Relaxed structures: Fm-3m TaN(100) on P-6m2 WN(10-10)

4 cells of TaN(100) on 5 of WN(10-10), with [01-1] along [2-423]; the film is strained by +4.0% and +2.5% in the plane and −1.1% along its normal. The learned potential PET-MAD placed the film on the substrate, for up to three pairs of terminations. DFT then relaxed up to 6 Å on each side of the interface, with the rest of the substrate held and the rest of the film rigid, and the same atoms of each slab alone.

The strained slab of Fm-3m TaN(100) alone (24 N and 24 Ta atoms), relaxed in r2SCAN+rVV10:
48
Lattice="-5.6898 2.8878 0 -2.8449 -5.7755 0 0 0 25.6" pbc="T T F"
N -6.246 -1.429 7.109
N -5.05 1.574 7.126
N -3.442 -2.871 7.431
N -2.199 0.117 7.435
Ta -2.611 -4.944 7.512
Ta -5.812 -3.573 7.522
Ta -1.302 -2.29 7.533
Ta -4.319 -0.467 7.535
N -2.903 -5.158 9.527
N -5.572 -3.366 9.535
Ta -6.477 -1.324 9.46
Ta -4.852 1.455 9.465
Ta -3.384 -2.953 9.627
N -1.398 -1.904 9.555
N -4.228 -0.85 9.55
Ta -2.267 0.205 9.627
N -6.355 -1.495 11.648
N -4.87 1.73 11.648
Ta -2.892 -4.851 11.711
Ta -5.488 -3.583 11.719
N -3.443 -2.604 11.731
Ta -1.157 -2.164 11.743
Ta -4.331 -0.49 11.746
N -2.069 -0.09 11.733
Ta -3.566 -2.967 13.826
Ta -6.411 -1.523 13.826
Ta -2.144 -0.08 13.826
Ta -4.989 1.364 13.826
N -2.861 -5.161 13.876
N -5.706 -3.717 13.876
N -1.439 -2.273 13.876
N -4.284 -0.829 13.876
N -3.465 -2.67 15.96
N -6.309 -1.226 15.96
N -2.042 0.218 15.96
N -4.887 1.662 15.96
Ta -2.754 -4.852 16.078
Ta -5.599 -3.408 16.078
Ta -1.331 -1.964 16.078
Ta -4.176 -0.521 16.078
Ta -3.53 -2.934 18.021
Ta -6.375 -1.491 18.021
Ta -2.107 -0.047 18.021
Ta -4.952 1.397 18.021
N -2.814 -5.075 18.324
N -5.659 -3.631 18.324
N -1.392 -2.187 18.324
N -4.237 -0.743 18.324
